Relaxed structures: Fr2Se

The outermost plane of Fr on both faces of a (110) film of Fr2Se was replaced by K, Rb or Cs. The film has 15 atoms in its cell. They relaxed, at the in-plane lattice that an earlier step gave it.

A (110) film of Fr2Se, about 15 Å thick, relaxed in PBEsol (VASP):
15
Lattice="5.9616 0 0 0 8.431 0 0 0 24.9233" pbc="T T F"
Fr 0 2.199 6.448
Fr 0 6.232 6.448
Se 2.981 4.215 6.697
Se 0 0 9.367
Fr 2.981 2.079 9.523
Fr 2.981 6.351 9.523
Fr 0 2.092 12.462
Se 2.981 4.215 12.462
Fr 0 6.339 12.462
Fr 2.981 2.079 15.4
Fr 2.981 6.351 15.4
Se 0 0 15.556
Se 2.981 4.215 18.226
Fr 0 2.199 18.476
Fr 0 6.232 18.476

A (110) film of Fr2Se, about 15 Å thick, relaxed in r2SCAN (VASP):
15
Lattice="5.9616 0 0 0 8.431 0 0 0 24.9233" pbc="T T F"
Fr 0 2.157 6.185
Fr 0 6.274 6.185
Se 2.981 4.215 6.448
Se 0 0 9.239
Fr 2.981 2.118 9.395
Fr 2.981 6.313 9.395
Fr 0 2.065 12.462
Se 2.981 4.215 12.462
Fr 0 6.366 12.462
Fr 2.981 2.118 15.528
Fr 2.981 6.313 15.528
Se 0 0 15.684
Se 2.981 4.215 18.476
Fr 0 2.157 18.738
Fr 0 6.274 18.738

A (110) film of Fr2Se, about 15 Å thick, with K for the outermost Fr, relaxed in PBEsol (VASP):
15
Lattice="5.9616 0 0 0 8.431 0 0 0 25.0305" pbc="T T F"
K 0 2.385 6.916
Se 2.981 4.215 6.927
K 0 6.046 6.916
Se 0 0 9.281
Fr 2.981 2.024 9.62
Fr 2.981 6.407 9.62
Fr 0 2.09 12.515
Se 2.981 4.215 12.515
Fr 0 6.341 12.515
Fr 2.981 2.024 15.41
Fr 2.981 6.407 15.41
Se 0 0 15.749
K 0 2.385 18.114
Se 2.981 4.215 18.104
K 0 6.046 18.114

A (110) film of Fr2Se, about 15 Å thick, with K for the outermost Fr, relaxed in r2SCAN (VASP):
15
Lattice="5.9616 0 0 0 8.431 0 0 0 25.0305" pbc="T T F"
K 0 2.377 6.694
Se 2.981 4.215 6.706
K 0 6.054 6.694
Se 0 0 9.132
Fr 2.981 2.061 9.499
Fr 2.981 6.37 9.499
Fr 0 2.062 12.515
Se 2.981 4.215 12.515
Fr 0 6.369 12.515
Fr 2.981 2.061 15.531
Fr 2.981 6.37 15.531
Se 0 0 15.899
K 0 2.377 18.337
Se 2.981 4.215 18.325
K 0 6.054 18.337

A (110) film of Fr2Se, about 15 Å thick, with Rb for the outermost Fr, relaxed in PBEsol (VASP):
15
Lattice="5.9616 0 0 0 8.431 0 0 0 25.0305" pbc="T T F"
Rb 0 2.339 6.775
Se 2.981 4.215 6.849
Rb 0 6.092 6.775
Se 0 0 9.346
Fr 2.981 2.049 9.603
Fr 2.981 6.382 9.603
Fr 0 2.089 12.515
Se 2.981 4.215 12.515
Fr 0 6.342 12.515
Fr 2.981 2.049 15.428
Fr 2.981 6.382 15.428
Se 0 0 15.685
Se 2.981 4.215 18.181
Rb 0 2.339 18.255
Rb 0 6.092 18.255

A (110) film of Fr2Se, about 15 Å thick, with Rb for the outermost Fr, relaxed in r2SCAN (VASP):
15
Lattice="5.9616 0 0 0 8.431 0 0 0 25.0305" pbc="T T F"
Rb 0 2.32 6.549
Rb 0 6.111 6.549
Se 2.981 4.215 6.623
Se 0 0 9.213
Fr 2.981 2.087 9.483
Fr 2.981 6.344 9.483
Fr 0 2.061 12.515
Se 2.981 4.215 12.515
Fr 0 6.37 12.515
Fr 2.981 2.087 15.547
Fr 2.981 6.344 15.547
Se 0 0 15.817
Se 2.981 4.215 18.407
Rb 0 2.32 18.481
Rb 0 6.111 18.481

A (110) film of Fr2Se, about 15 Å thick, with Cs for the outermost Fr, relaxed in PBEsol (VASP):
15
Lattice="5.9616 0 0 0 8.431 0 0 0 25.0305" pbc="T T F"
Cs 0 2.256 6.594
Cs 0 6.175 6.594
Se 2.981 4.215 6.772
Se 0 0 9.401
Fr 2.981 2.074 9.581
Fr 2.981 6.357 9.581
Fr 0 2.09 12.515
Se 2.981 4.215 12.515
Fr 0 6.341 12.515
Fr 2.981 2.074 15.45
Fr 2.981 6.357 15.45
Se 0 0 15.629
Se 2.981 4.215 18.258
Cs 0 2.256 18.436
Cs 0 6.175 18.436

A (110) film of Fr2Se, about 15 Å thick, with Cs for the outermost Fr, relaxed in r2SCAN (VASP):
15
Lattice="5.9616 0 0 0 8.431 0 0 0 25.0305" pbc="T T F"
Cs 0 2.211 6.346
Cs 0 6.22 6.346
Se 2.981 4.215 6.534
Se 0 0 9.286
Fr 2.981 2.11 9.463
Fr 2.981 6.321 9.463
Fr 0 2.064 12.515
Se 2.981 4.215 12.515
Fr 0 6.367 12.515
Fr 2.981 2.11 15.567
Fr 2.981 6.321 15.567
Se 0 0 15.745
Se 2.981 4.215 18.496
Cs 0 2.211 18.685
Cs 0 6.22 18.685
